Relaxed surfaces of Tb3Dy2Se6 (C2/m)

Miller indices refer to the conventional cell with roughly a = 7.1 Å, b = 12.2 Å, c = 7.0 Å, beta = 109.5°. A slab's termination, or an adsorbate's site, needn't be the most stable one. Unless it was free, the lattice is the bulk crystal's, which may come from another functional.

A (10-1) slab with H added as an adsorbate (6 Dy, 1 H, 18 Se and 9 Tb atoms), relaxed in RPBE with the first 22 atoms held:
34
Lattice="8.2139 0 0 0 12.309 0 0 0 21.2923" pbc="T T F"
Se 0.038 0 6.018
Se 4.064 0 6.285
Se 4.154 4.037 6.394
Se 8.166 4.056 6.41
Se 4.154 8.272 6.394
Se 8.166 8.253 6.41
Dy 2.044 2.069 6.632
Dy 2.044 10.24 6.632
Tb 6.169 2 6.698
Tb 6.15 6.154 6.731
Tb 6.169 10.309 6.698
Se 2.045 6.154 9.231
Tb 4.105 0 9.396
Se 1.99 1.996 9.354
Se 6.22 1.996 9.439
Tb 4.105 4.098 9.396
Dy 8.212 4.113 9.396
Tb 4.105 8.211 9.396
Dy 8.212 8.196 9.396
Se 1.99 10.313 9.354
Se 6.22 10.313 9.439
Se 6.165 6.154 9.561
Tb 2.033 2.027 12.092
Tb 2.056 6.124 12.069
Tb 2.039 10.315 12.112
Dy 6.173 2.071 12.171
Se 0.081 8.229 12.345
Se 4.011 8.247 12.332
Se 4.07 4.044 12.382
Se 0.026 4.075 12.377
Se 4.133 0.023 12.462
Dy 6.177 10.212 12.558
Se 8.211 0.042 12.707
H 5.988 10.154 14.538

A (10-1) slab with H added as an adsorbate (6 Dy, 1 H, 18 Se and 9 Tb atoms), relaxed in RPBE with the first 22 atoms held:
34
Lattice="8.2139 0 0 0 12.309 0 0 0 21.2923" pbc="T T F"
Se 0.038 0 6.018
Se 4.064 0 6.285
Se 4.154 4.037 6.394
Se 8.166 4.056 6.41
Se 4.154 8.272 6.394
Se 8.166 8.253 6.41
Dy 2.044 2.069 6.632
Dy 2.044 10.24 6.632
Tb 6.169 2 6.698
Tb 6.15 6.154 6.731
Tb 6.169 10.309 6.698
Se 2.045 6.154 9.231
Tb 4.105 0 9.396
Se 1.99 1.996 9.354
Se 6.22 1.996 9.439
Tb 4.105 4.098 9.396
Dy 8.212 4.113 9.396
Tb 4.105 8.211 9.396
Dy 8.212 8.196 9.396
Se 1.99 10.313 9.354
Se 6.22 10.313 9.439
Se 6.165 6.154 9.561
Tb 2.036 1.989 12.105
Tb 2.036 10.32 12.105
Dy 6.158 2.04 12.169
Dy 6.158 10.268 12.169
Se 0.017 4.013 12.346
Se 0.017 8.295 12.346
Se 4.07 8.316 12.35
Se 4.07 3.992 12.35
Se 4.131 -0.001 12.51
Tb 2.043 6.154 12.478
Se 8.166 0 12.771
H 2.071 6.164 14.485

A (10-1) slab with OH added as an adsorbate (6 Dy, 1 H, 1 O, 18 Se and 9 Tb atoms), relaxed in RPBE with the first 22 atoms held:
35
Lattice="8.2139 0 0 0 12.309 0 0 0 21.2923" pbc="T T F"
Se 0.038 0 6.018
Se 4.064 0 6.285
Se 4.154 4.037 6.394
Se 8.166 4.056 6.41
Se 4.154 8.272 6.394
Se 8.166 8.253 6.41
Dy 2.044 2.069 6.632
Dy 2.044 10.24 6.632
Tb 6.169 2 6.698
Tb 6.15 6.154 6.731
Tb 6.169 10.309 6.698
Se 2.045 6.154 9.231
Tb 4.105 0 9.396
Se 1.99 1.996 9.354
Se 6.22 1.996 9.439
Tb 4.105 4.098 9.396
Dy 8.212 4.113 9.396
Tb 4.105 8.211 9.396
Dy 8.212 8.196 9.396
Se 1.99 10.313 9.354
Se 6.22 10.313 9.439
Se 6.165 6.154 9.561
Tb 2.036 2.029 12.087
Tb 2.061 6.11 12.063
Tb 2.033 10.325 12.097
Dy 6.179 2.074 12.164
Se 0.09 8.226 12.332
Se 3.999 8.251 12.331
Se 4.076 4.042 12.393
Se 0.028 4.077 12.386
Se 4.147 0.015 12.451
Se 0.01 0.055 12.735
Dy 6.184 10.186 12.751
O 6.086 10.074 14.751
H 6.058 9.975 15.707

A (10-1) slab with OH added as an adsorbate (6 Dy, 1 H, 1 O, 18 Se and 9 Tb atoms), relaxed in RPBE with the first 22 atoms held:
35
Lattice="8.2139 0 0 0 12.309 0 0 0 21.2923" pbc="T T F"
Se 0.038 0 6.018
Se 4.064 0 6.285
Se 4.154 4.037 6.394
Se 8.166 4.056 6.41
Se 4.154 8.272 6.394
Se 8.166 8.253 6.41
Dy 2.044 2.069 6.632
Dy 2.044 10.24 6.632
Tb 6.169 2 6.698
Tb 6.15 6.154 6.731
Tb 6.169 10.309 6.698
Se 2.045 6.154 9.231
Tb 4.105 0 9.396
Se 1.99 1.996 9.354
Se 6.22 1.996 9.439
Tb 4.105 4.098 9.396
Dy 8.212 4.113 9.396
Tb 4.105 8.211 9.396
Dy 8.212 8.196 9.396
Se 1.99 10.313 9.354
Se 6.22 10.313 9.439
Se 6.165 6.154 9.561
Tb 2.034 1.968 12.098
Tb 2.034 10.341 12.098
Dy 6.163 2.023 12.167
Dy 6.163 10.286 12.167
Se 0.021 4.001 12.337
Se 4.07 3.977 12.349
Se 0.021 8.308 12.337
Se 4.07 8.332 12.349
Se 4.135 0 12.52
Tb 2.046 6.154 12.625
Se 8.167 0 12.81
O 2.055 6.154 14.646
H 2.05 6.154 15.608

A (10-1) slab (6 Dy, 18 Se and 9 Tb atoms), relaxed in RPBE with the first 22 atoms held:
33
Lattice="8.2139 0 0 0 12.309 0 0 0 21.2923" pbc="T T F"
Se 0.038 0 6.018
Se 4.064 0 6.285
Se 4.154 4.037 6.394
Se 8.166 4.056 6.41
Se 4.154 8.272 6.394
Se 8.166 8.253 6.41
Dy 2.044 2.069 6.632
Dy 2.044 10.24 6.632
Tb 6.169 2 6.698
Tb 6.15 6.154 6.731
Tb 6.169 10.309 6.698
Se 2.045 6.154 9.231
Tb 4.105 0 9.396
Se 1.99 1.996 9.354
Se 6.22 1.996 9.439
Tb 4.105 4.098 9.396
Dy 8.212 4.113 9.396
Tb 4.105 8.211 9.396
Dy 8.212 8.196 9.396
Se 1.99 10.313 9.354
Se 6.22 10.313 9.439
Se 6.165 6.154 9.561
Tb 2.042 1.996 12.098
Tb 2.067 6.153 12.063
Tb 2.042 10.307 12.098
Dy 6.167 2.064 12.162
Dy 6.166 10.24 12.162
Se 4.058 4.035 12.397
Se 0.047 4.056 12.377
Se 0.046 8.25 12.377
Se 4.058 8.27 12.398
Se 4.147 12.307 12.503
Se 8.174 12.307 12.788

A (131) slab with H added as an adsorbate (6 Dy, 1 H, 18 Se and 9 Tb atoms), relaxed in RPBE with the first 22 atoms held:
34
Lattice="9.179 0 0 3.6743 11.0232 0 0 0 21.2324" pbc="T T F"
Se 6.436 0.921 5.998
Se 0.935 2.758 6.297
Se 6.388 10.155 6.317
Se 4.622 4.549 6.375
Se 8.347 6.381 6.367
Se 11.849 8.308 6.389
Dy 7.356 3.687 6.638
Tb 9.099 9.169 6.638
Dy 3.676 11.004 6.611
Tb 3.691 1.831 6.666
Tb 1.896 5.516 6.724
Se 5.481 7.341 9.188
Se 9.091 0.036 9.33
Se 3.755 1.805 9.402
Tb 0.949 2.773 9.364
Se 7.336 3.594 9.359
Dy 4.625 4.588 9.367
Tb 8.26 6.432 9.366
Dy 11.896 8.276 9.366
Se 9.185 9.27 9.373
Tb 6.392 10.091 9.368
Se 1.86 5.523 9.545
Tb 5.448 7.344 12.013
Tb 9.157 0.008 12.079
Tb 7.404 3.699 12.097
Dy 9.176 9.185 12.1
Se 4.673 4.598 12.334
Se 8.178 6.489 12.349
Se 11.91 8.309 12.347
Se 0.902 2.708 12.351
Se 6.411 10.09 12.39
Dy 3.671 1.9 12.534
Se 6.463 0.906 12.636
H 3.528 1.755 14.511

A (131) slab with H added as an adsorbate (6 Dy, 1 H, 18 Se and 9 Tb atoms), relaxed in RPBE with the first 22 atoms held:
34
Lattice="9.179 0 0 3.6743 11.0232 0 0 0 21.2324" pbc="T T F"
Se 6.436 0.921 5.998
Se 0.935 2.758 6.297
Se 6.388 10.155 6.317
Se 4.622 4.549 6.375
Se 8.347 6.381 6.367
Se 11.849 8.308 6.389
Dy 7.356 3.687 6.638
Tb 9.099 9.169 6.638
Dy 3.676 11.004 6.611
Tb 3.691 1.831 6.666
Tb 1.896 5.516 6.724
Se 5.481 7.341 9.188
Se 9.091 0.036 9.33
Se 3.755 1.805 9.402
Tb 0.949 2.773 9.364
Se 7.336 3.594 9.359
Dy 4.625 4.588 9.367
Tb 8.26 6.432 9.366
Dy 11.896 8.276 9.366
Se 9.185 9.27 9.373
Tb 6.392 10.091 9.368
Se 1.86 5.523 9.545
Tb 9.145 0.018 12.078
Dy 3.666 1.851 12.125
Tb 7.439 3.684 12.104
Dy 9.147 9.174 12.103
Se 4.681 4.494 12.328
Se 8.215 6.464 12.305
Se 11.865 8.349 12.317
Se 0.959 2.706 12.404
Tb 5.421 7.299 12.407
Se 6.407 10.129 12.401
Se 6.406 0.914 12.703
H 5.491 7.474 14.414

A (131) slab with OH added as an adsorbate (6 Dy, 1 H, 1 O, 18 Se and 9 Tb atoms), relaxed in RPBE with the first 22 atoms held:
35
Lattice="9.179 0 0 3.6743 11.0232 0 0 0 21.2324" pbc="T T F"
Se 6.436 0.921 5.998
Se 0.935 2.758 6.297
Se 6.388 10.155 6.317
Se 4.622 4.549 6.375
Se 8.347 6.381 6.367
Se 11.849 8.308 6.389
Dy 7.356 3.687 6.638
Tb 9.099 9.169 6.638
Dy 3.676 11.004 6.611
Tb 3.691 1.831 6.666
Tb 1.896 5.516 6.724
Se 5.481 7.341 9.188
Se 9.091 0.036 9.33
Se 3.755 1.805 9.402
Tb 0.949 2.773 9.364
Se 7.336 3.594 9.359
Dy 4.625 4.588 9.367
Tb 8.26 6.432 9.366
Dy 11.896 8.276 9.366
Se 9.185 9.27 9.373
Tb 6.392 10.091 9.368
Se 1.86 5.523 9.545
Tb 5.46 7.321 12.011
Tb 9.149 0.044 12.063
Dy 3.677 1.873 12.119
Tb 7.423 3.67 12.094
Se 4.669 4.562 12.333
Se 8.167 6.443 12.31
Se 2.785 8.334 12.326
Se 0.968 2.724 12.41
Se 6.396 10.112 12.385
Se 6.434 0.99 12.702
Dy 9.207 9.155 12.686
O 9.137 9.046 14.689
H 9.128 8.973 15.648

A (131) slab with OH added as an adsorbate (6 Dy, 1 H, 1 O, 18 Se and 9 Tb atoms), relaxed in RPBE with the first 22 atoms held:
35
Lattice="9.179 0 0 3.6743 11.0232 0 0 0 21.2324" pbc="T T F"
Se 6.436 0.921 5.998
Se 0.935 2.758 6.297
Se 6.388 10.155 6.317
Se 4.622 4.549 6.375
Se 8.347 6.381 6.367
Se 11.849 8.308 6.389
Dy 7.356 3.687 6.638
Tb 9.099 9.169 6.638
Dy 3.676 11.004 6.611
Tb 3.691 1.831 6.666
Tb 1.896 5.516 6.724
Se 5.481 7.341 9.188
Se 9.091 0.036 9.33
Se 3.755 1.805 9.402
Tb 0.949 2.773 9.364
Se 7.336 3.594 9.359
Dy 4.625 4.588 9.367
Tb 8.26 6.432 9.366
Dy 11.896 8.276 9.366
Se 9.185 9.27 9.373
Tb 6.392 10.091 9.368
Se 1.86 5.523 9.545
Tb 9.142 0.033 12.067
Dy 3.662 1.844 12.12
Tb 7.448 3.681 12.095
Dy 9.146 9.182 12.095
Se 4.687 4.477 12.314
Se 8.214 6.467 12.307
Se 11.862 8.364 12.308
Se 0.966 2.714 12.413
Se 6.4 10.124 12.404
Tb 5.411 7.288 12.6
Se 6.404 0.917 12.728
O 5.389 7.32 14.626
H 5.312 7.303 15.585

A (131) slab (6 Dy, 18 Se and 9 Tb atoms), relaxed in RPBE with the first 22 atoms held:
33
Lattice="9.179 0 0 3.6743 11.0232 0 0 0 21.2324" pbc="T T F"
Se 6.436 0.921 5.998
Se 0.935 2.758 6.297
Se 6.388 10.155 6.317
Se 4.622 4.549 6.375
Se 8.347 6.381 6.367
Se 11.849 8.308 6.389
Dy 7.356 3.687 6.638
Tb 9.099 9.169 6.638
Dy 3.676 11.004 6.611
Tb 3.691 1.831 6.666
Tb 1.896 5.516 6.724
Se 5.481 7.341 9.188
Se 9.091 0.036 9.33
Se 3.755 1.805 9.402
Tb 0.949 2.773 9.364
Se 7.336 3.594 9.359
Dy 4.625 4.588 9.367
Tb 8.26 6.432 9.366
Dy 11.896 8.276 9.366
Se 9.185 9.27 9.373
Tb 6.392 10.091 9.368
Se 1.86 5.523 9.545
Tb 5.437 7.341 12.011
Tb 9.153 0.005 12.066
Dy 3.67 1.864 12.12
Tb 7.418 3.692 12.095
Dy 9.161 9.178 12.096
Se 4.667 4.556 12.344
Se 0.95 2.704 12.406
Se 8.169 6.482 12.371
Se 11.898 8.311 12.361
Se 6.408 10.105 12.441
Se 6.411 0.921 12.729

A (10-1) slab with N added as an adsorbate (6 Dy, 1 N, 18 Se and 9 Tb atoms), relaxed in RPBE with the first 22 atoms held:
34
Lattice="8.2139 0 0 0 12.309 0 0 0 21.2923" pbc="T T F"
Se 0.038 0 6.018
Se 4.064 0 6.285
Se 4.154 4.037 6.394
Se 8.166 4.056 6.41
Se 4.154 8.272 6.394
Se 8.166 8.253 6.41
Dy 2.044 2.069 6.632
Dy 2.044 10.24 6.632
Tb 6.169 2 6.698
Tb 6.15 6.154 6.731
Tb 6.169 10.309 6.698
Se 2.045 6.154 9.231
Tb 4.105 0 9.396
Se 1.99 1.996 9.354
Se 6.22 1.996 9.439
Tb 4.105 4.098 9.396
Dy 8.212 4.113 9.396
Tb 4.105 8.211 9.396
Dy 8.212 8.196 9.396
Se 1.99 10.313 9.354
Se 6.22 10.313 9.439
Se 6.165 6.154 9.561
Tb 1.994 1.907 12.117
Dy 6.149 2.061 12.222
Se 4.224 8.34 12.211
Se 8.134 8.297 12.201
Dy 6.213 10.343 12.172
Se 4.011 3.931 12.399
Se 0.038 3.991 12.365
Se 4.096 12.264 12.496
Tb 2.066 6.352 12.881
Se 8.084 0.051 13.073
Tb 2.036 9.593 13.608
N 2.068 7.733 14.411

A (10-1) slab with N added as an adsorbate (6 Dy, 1 N, 18 Se and 9 Tb atoms), relaxed in RPBE with the first 22 atoms held:
34
Lattice="8.2139 0 0 0 12.309 0 0 0 21.2923" pbc="T T F"
Se 0.038 0 6.018
Se 4.064 0 6.285
Se 4.154 4.037 6.394
Se 8.166 4.056 6.41
Se 4.154 8.272 6.394
Se 8.166 8.253 6.41
Dy 2.044 2.069 6.632
Dy 2.044 10.24 6.632
Tb 6.169 2 6.698
Tb 6.15 6.154 6.731
Tb 6.169 10.309 6.698
Se 2.045 6.154 9.231
Tb 4.105 0 9.396
Se 1.99 1.996 9.354
Se 6.22 1.996 9.439
Tb 4.105 4.098 9.396
Dy 8.212 4.113 9.396
Tb 4.105 8.211 9.396
Dy 8.212 8.196 9.396
Se 1.99 10.313 9.354
Se 6.22 10.313 9.439
Se 6.165 6.154 9.561
Tb 2.036 6.154 12.064
Tb 2.001 1.878 12.209
Dy 6.106 2.227 12.151
Dy 6.106 10.082 12.151
Tb 2.001 10.431 12.209
Se 4.326 0 12.403
Se 0.064 4.045 12.382
Se 3.994 4.049 12.407
Se 0.064 8.264 12.382
Se 3.994 8.26 12.407
N 1.379 0 13.173
Se 7.669 0 13.214

A (131) slab with N added as an adsorbate (6 Dy, 1 N, 18 Se and 9 Tb atoms), relaxed in RPBE with the first 22 atoms held:
34
Lattice="9.179 0 0 3.6743 11.0232 0 0 0 21.2324" pbc="T T F"
Se 6.436 0.921 5.998
Se 0.935 2.758 6.297
Se 6.388 10.155 6.317
Se 4.622 4.549 6.375
Se 8.347 6.381 6.367
Se 11.849 8.308 6.389
Dy 7.356 3.687 6.638
Tb 9.099 9.169 6.638
Dy 3.676 11.004 6.611
Tb 3.691 1.831 6.666
Tb 1.896 5.516 6.724
Se 5.481 7.341 9.188
Se 9.091 0.036 9.33
Se 3.755 1.805 9.402
Tb 0.949 2.773 9.364
Se 7.336 3.594 9.359
Dy 4.625 4.588 9.367
Tb 8.26 6.432 9.366
Dy 11.896 8.276 9.366
Se 9.185 9.27 9.373
Tb 6.392 10.091 9.368
Se 1.86 5.523 9.545
Tb 5.433 7.28 12.047
Tb 7.286 3.603 12.14
Dy 9.282 9.234 12.145
Se 10.013 2.751 12.21
Se 6.491 10.001 12.236
Se 4.622 4.564 12.33
Se 8.176 6.477 12.343
Se 2.828 8.458 12.352
Se 6.337 0.921 13.209
Tb 0.213 0.208 13.405
Dy 3.246 1.652 13.432
N 1.785 0.843 14.579

A (131) slab with N added as an adsorbate (6 Dy, 1 N, 18 Se and 9 Tb atoms), relaxed in RPBE with the first 22 atoms held:
34
Lattice="9.179 0 0 3.6743 11.0232 0 0 0 21.2324" pbc="T T F"
Se 6.436 0.921 5.998
Se 0.935 2.758 6.297
Se 6.388 10.155 6.317
Se 4.622 4.549 6.375
Se 8.347 6.381 6.367
Se 11.849 8.308 6.389
Dy 7.356 3.687 6.638
Tb 9.099 9.169 6.638
Dy 3.676 11.004 6.611
Tb 3.691 1.831 6.666
Tb 1.896 5.516 6.724
Se 5.481 7.341 9.188
Se 9.091 0.036 9.33
Se 3.755 1.805 9.402
Tb 0.949 2.773 9.364
Se 7.336 3.594 9.359
Dy 4.625 4.588 9.367
Tb 8.26 6.432 9.366
Dy 11.896 8.276 9.366
Se 9.185 9.27 9.373
Tb 6.392 10.091 9.368
Se 1.86 5.523 9.545
Tb 5.386 7.313 12.018
Tb 8.945 0.19 12.13
Tb 7.47 3.529 12.146
Dy 9.06 9.094 12.124
Dy 3.697 1.804 12.156
Se 4.711 4.494 12.339
Se 11.862 8.394 12.336
Se 1.082 2.755 12.372
Se 8.114 6.472 12.353
Se 6.283 10.054 12.394
N 7.12 1.396 12.557
Se 5.794 0.518 13.66

A (131) slab with N added as an adsorbate (6 Dy, 1 N, 18 Se and 9 Tb atoms), relaxed in RPBE with the first 22 atoms held:
34
Lattice="9.179 0 0 3.6743 11.0232 0 0 0 21.2324" pbc="T T F"
Se 6.436 0.921 5.998
Se 0.935 2.758 6.297
Se 6.388 10.155 6.317
Se 4.622 4.549 6.375
Se 8.347 6.381 6.367
Se 11.849 8.308 6.389
Dy 7.356 3.687 6.638
Tb 9.099 9.169 6.638
Dy 3.676 11.004 6.611
Tb 3.691 1.831 6.666
Tb 1.896 5.516 6.724
Se 5.481 7.341 9.188
Se 9.091 0.036 9.33
Se 3.755 1.805 9.402
Tb 0.949 2.773 9.364
Se 7.336 3.594 9.359
Dy 4.625 4.588 9.367
Tb 8.26 6.432 9.366
Dy 11.896 8.276 9.366
Se 9.185 9.27 9.373
Tb 6.392 10.091 9.368
Se 1.86 5.523 9.545
Tb 5.384 7.276 12.007
Tb 0.051 0.032 12.07
Tb 7.551 3.812 12.107
Dy 3.795 1.759 12.218
Dy 9.143 9.353 12.195
Se 4.736 4.493 12.347
Se 11.882 8.37 12.345
Se 1.023 2.706 12.413
Se 8.146 6.576 12.373
Se 6.299 9.996 12.367
N 5.278 0.361 13.005
Se 6.959 1.23 13.368

A (131) slab with N added as an adsorbate (6 Dy, 1 N, 18 Se and 9 Tb atoms), relaxed in RPBE with the first 22 atoms held:
34
Lattice="9.179 0 0 3.6743 11.0232 0 0 0 21.2324" pbc="T T F"
Se 6.436 0.921 5.998
Se 0.935 2.758 6.297
Se 6.388 10.155 6.317
Se 4.622 4.549 6.375
Se 8.347 6.381 6.367
Se 11.849 8.308 6.389
Dy 7.356 3.687 6.638
Tb 9.099 9.169 6.638
Dy 3.676 11.004 6.611
Tb 3.691 1.831 6.666
Tb 1.896 5.516 6.724
Se 5.481 7.341 9.188
Se 9.091 0.036 9.33
Se 3.755 1.805 9.402
Tb 0.949 2.773 9.364
Se 7.336 3.594 9.359
Dy 4.625 4.588 9.367
Tb 8.26 6.432 9.366
Dy 11.896 8.276 9.366
Se 9.185 9.27 9.373
Tb 6.392 10.091 9.368
Se 1.86 5.523 9.545
N 7.922 6.689 11.515
Tb 8.866 -0.001 12.109
Dy 3.819 1.784 12.161
Tb 5.694 7.278 12.157
Se 5.084 4.447 12.319
Se 2.764 8.197 12.302
Se 6.302 10.118 12.328
Se 0.94 2.659 12.397
Dy 8.952 8.469 12.497
Tb 7.994 4.869 12.699
Se 6.171 0.378 12.859
Se 7.673 6.943 14.565

A (10-1) slab with O added as an adsorbate (6 Dy, 1 O, 18 Se and 9 Tb atoms), relaxed in RPBE with the first 22 atoms held:
34
Lattice="8.2139 0 0 0 12.309 0 0 0 21.2923" pbc="T T F"
Se 0.038 0 6.018
Se 4.064 0 6.285
Se 4.154 4.037 6.394
Se 8.166 4.056 6.41
Se 4.154 8.272 6.394
Se 8.166 8.253 6.41
Dy 2.044 2.069 6.632
Dy 2.044 10.24 6.632
Tb 6.169 2 6.698
Tb 6.15 6.154 6.731
Tb 6.169 10.309 6.698
Se 2.045 6.154 9.231
Tb 4.105 0 9.396
Se 1.99 1.996 9.354
Se 6.22 1.996 9.439
Tb 4.105 4.098 9.396
Dy 8.212 4.113 9.396
Tb 4.105 8.211 9.396
Dy 8.212 8.196 9.396
Se 1.99 10.313 9.354
Se 6.22 10.313 9.439
Se 6.165 6.154 9.561
Tb 1.977 6.173 12.057
Tb 1.889 10.266 12.098
Se 4.181 4.465 12.152
Dy 6.198 10.167 12.169
Se 3.982 8.291 12.346
Se 4.105 12.028 12.286
Se 0.172 3.947 12.422
Se 8.182 8.159 12.42
Dy 5.947 2.095 12.647
Tb 2.547 2.138 12.712
Se 8.121 12.235 12.933
O 4.29 2.134 13.885

A (10-1) slab with O added as an adsorbate (6 Dy, 1 O, 18 Se and 9 Tb atoms), relaxed in RPBE with the first 22 atoms held:
34
Lattice="8.2139 0 0 0 12.309 0 0 0 21.2923" pbc="T T F"
Se 0.038 0 6.018
Se 4.064 0 6.285
Se 4.154 4.037 6.394
Se 8.166 4.056 6.41
Se 4.154 8.272 6.394
Se 8.166 8.253 6.41
Dy 2.044 2.069 6.632
Dy 2.044 10.24 6.632
Tb 6.169 2 6.698
Tb 6.15 6.154 6.731
Tb 6.169 10.309 6.698
Se 2.045 6.154 9.231
Tb 4.105 0 9.396
Se 1.99 1.996 9.354
Se 6.22 1.996 9.439
Tb 4.105 4.098 9.396
Dy 8.212 4.113 9.396
Tb 4.105 8.211 9.396
Dy 8.212 8.196 9.396
Se 1.99 10.313 9.354
Se 6.22 10.313 9.439
Se 6.165 6.154 9.561
Tb 2.001 1.948 12.112
Dy 6.181 10.373 12.142
Dy 6.135 2.053 12.183
Se 4.332 8.249 12.18
Se 7.957 8.199 12.175
Se 0.04 4.027 12.39
Se 4.008 3.986 12.408
Se 4.047 12.243 12.54
Tb 2.038 6.369 12.604
Tb 2.011 9.715 12.996
Se 8.158 12.291 12.974
O 2.04 7.918 14.025

A (10-1) slab with O added as an adsorbate (6 Dy, 1 O, 18 Se and 9 Tb atoms), relaxed in RPBE with the first 22 atoms held:
34
Lattice="8.2139 0 0 0 12.309 0 0 0 21.2923" pbc="T T F"
Se 0.038 0 6.018
Se 4.064 0 6.285
Se 4.154 4.037 6.394
Se 8.166 4.056 6.41
Se 4.154 8.272 6.394
Se 8.166 8.253 6.41
Dy 2.044 2.069 6.632
Dy 2.044 10.24 6.632
Tb 6.169 2 6.698
Tb 6.15 6.154 6.731
Tb 6.169 10.309 6.698
Se 2.045 6.154 9.231
Tb 4.105 0 9.396
Se 1.99 1.996 9.354
Se 6.22 1.996 9.439
Tb 4.105 4.098 9.396
Dy 8.212 4.113 9.396
Tb 4.105 8.211 9.396
Dy 8.212 8.196 9.396
Se 1.99 10.313 9.354
Se 6.22 10.313 9.439
Se 6.165 6.154 9.561
O 3.383 8.077 11.465
Tb 2.242 6.324 12.026
Tb 2.042 2.086 12.107
Dy 6.252 2.196 12.173
Tb 2.646 9.941 12.335
Se 4.203 0.195 12.372
Se 4.098 4.113 12.366
Se 0.104 4.188 12.351
Se 0.196 8.354 12.385
Dy 6.388 10.418 12.441
Se 0.023 0.207 12.917
Se 4.613 9.428 14.207

A (10-1) slab with CO added as an adsorbate (1 C, 6 Dy, 1 O, 18 Se and 9 Tb atoms), relaxed in RPBE with the first 22 atoms held:
35
Lattice="8.2139 0 0 0 12.309 0 0 0 21.2923" pbc="T T F"
Se 0.038 0 6.018
Se 4.064 0 6.285
Se 4.154 4.037 6.394
Se 8.166 4.056 6.41
Se 4.154 8.272 6.394
Se 8.166 8.253 6.41
Dy 2.044 2.069 6.632
Dy 2.044 10.24 6.632
Tb 6.169 2 6.698
Tb 6.15 6.154 6.731
Tb 6.169 10.309 6.698
Se 2.045 6.154 9.231
Tb 4.105 0 9.396
Se 1.99 1.996 9.354
Se 6.22 1.996 9.439
Tb 4.105 4.098 9.396
Dy 8.212 4.113 9.396
Tb 4.105 8.211 9.396
Dy 8.212 8.196 9.396
Se 1.99 10.313 9.354
Se 6.22 10.313 9.439
Se 6.165 6.154 9.561
Tb 2.042 1.99 12.098
Tb 2.042 10.32 12.098
Dy 6.172 2.063 12.163
Tb 2.072 6.155 12.167
Dy 6.172 10.248 12.163
Se 0.035 4.029 12.357
Se 4.076 4.009 12.375
Se 0.035 8.281 12.356
Se 4.076 8.301 12.374
Se 4.15 0.001 12.505
Se 8.179 0.001 12.789
C 2.076 6.179 14.678
O 2.083 6.196 15.831

A (10-1) slab with CO added as an adsorbate (1 C, 6 Dy, 1 O, 18 Se and 9 Tb atoms), relaxed in RPBE with the first 22 atoms held:
35
Lattice="8.2139 0 0 0 12.309 0 0 0 21.2923" pbc="T T F"
Se 0.038 0 6.018
Se 4.064 0 6.285
Se 4.154 4.037 6.394
Se 8.166 4.056 6.41
Se 4.154 8.272 6.394
Se 8.166 8.253 6.41
Dy 2.044 2.069 6.632
Dy 2.044 10.24 6.632
Tb 6.169 2 6.698
Tb 6.15 6.154 6.731
Tb 6.169 10.309 6.698
Se 2.045 6.154 9.231
Tb 4.105 0 9.396
Se 1.99 1.996 9.354
Se 6.22 1.996 9.439
Tb 4.105 4.098 9.396
Dy 8.212 4.113 9.396
Tb 4.105 8.211 9.396
Dy 8.212 8.196 9.396
Se 1.99 10.313 9.354
Se 6.22 10.313 9.439
Se 6.165 6.154 9.561
Tb 2.026 2.002 12.099
Tb 2.055 6.166 12.063
Tb 2.033 10.302 12.095
Dy 6.163 10.244 12.161
Dy 6.146 2.097 12.266
Se 0.059 4.082 12.356
Se 4.02 4.062 12.371
Se 0.032 8.25 12.374
Se 4.058 8.271 12.391
Se 4.125 12.299 12.481
Se 8.185 12.289 12.734
C 6.077 2.385 14.749
O 6.026 2.559 15.887

A (131) slab with O added as an adsorbate (6 Dy, 1 O, 18 Se and 9 Tb atoms), relaxed in RPBE with the first 22 atoms held:
34
Lattice="9.179 0 0 3.6743 11.0232 0 0 0 21.2324" pbc="T T F"
Se 6.436 0.921 5.998
Se 0.935 2.758 6.297
Se 6.388 10.155 6.317
Se 4.622 4.549 6.375
Se 8.347 6.381 6.367
Se 11.849 8.308 6.389
Dy 7.356 3.687 6.638
Tb 9.099 9.169 6.638
Dy 3.676 11.004 6.611
Tb 3.691 1.831 6.666
Tb 1.896 5.516 6.724
Se 5.481 7.341 9.188
Se 9.091 0.036 9.33
Se 3.755 1.805 9.402
Tb 0.949 2.773 9.364
Se 7.336 3.594 9.359
Dy 4.625 4.588 9.367
Tb 8.26 6.432 9.366
Dy 11.896 8.276 9.366
Se 9.185 9.27 9.373
Tb 6.392 10.091 9.368
Se 1.86 5.523 9.545
O 1.322 2.058 11.406
Tb 5.362 7.415 12.023
Dy 3.325 2.036 12.134
Dy 9.153 9.276 12.098
Tb 9.13 0.541 12.315
Se 11.924 8.606 12.312
Se 6.114 0.989 12.412
Tb 7.283 3.747 12.357
Se 4.541 4.657 12.365
Se 8.088 6.562 12.36
Se 6.34 10.177 12.397
Se 8.977 2.561 14.184

A (131) slab with O added as an adsorbate (6 Dy, 1 O, 18 Se and 9 Tb atoms), relaxed in RPBE with the first 22 atoms held:
34
Lattice="9.179 0 0 3.6743 11.0232 0 0 0 21.2324" pbc="T T F"
Se 6.436 0.921 5.998
Se 0.935 2.758 6.297
Se 6.388 10.155 6.317
Se 4.622 4.549 6.375
Se 8.347 6.381 6.367
Se 11.849 8.308 6.389
Dy 7.356 3.687 6.638
Tb 9.099 9.169 6.638
Dy 3.676 11.004 6.611
Tb 3.691 1.831 6.666
Tb 1.896 5.516 6.724
Se 5.481 7.341 9.188
Se 9.091 0.036 9.33
Se 3.755 1.805 9.402
Tb 0.949 2.773 9.364
Se 7.336 3.594 9.359
Dy 4.625 4.588 9.367
Tb 8.26 6.432 9.366
Dy 11.896 8.276 9.366
Se 9.185 9.27 9.373
Tb 6.392 10.091 9.368
Se 1.86 5.523 9.545
Tb 5.437 7.225 12.014
Tb 7.276 3.656 12.097
Dy 9.315 9.157 12.103
Se 10.004 3.062 12.165
Se 6.56 9.854 12.223
Se 8.183 6.451 12.333
Se 4.561 4.519 12.369
Se 2.881 8.479 12.372
Dy 3.362 1.735 12.704
Tb 0.296 0.272 12.75
Se 6.4 0.912 12.925
O 1.885 0.962 13.932
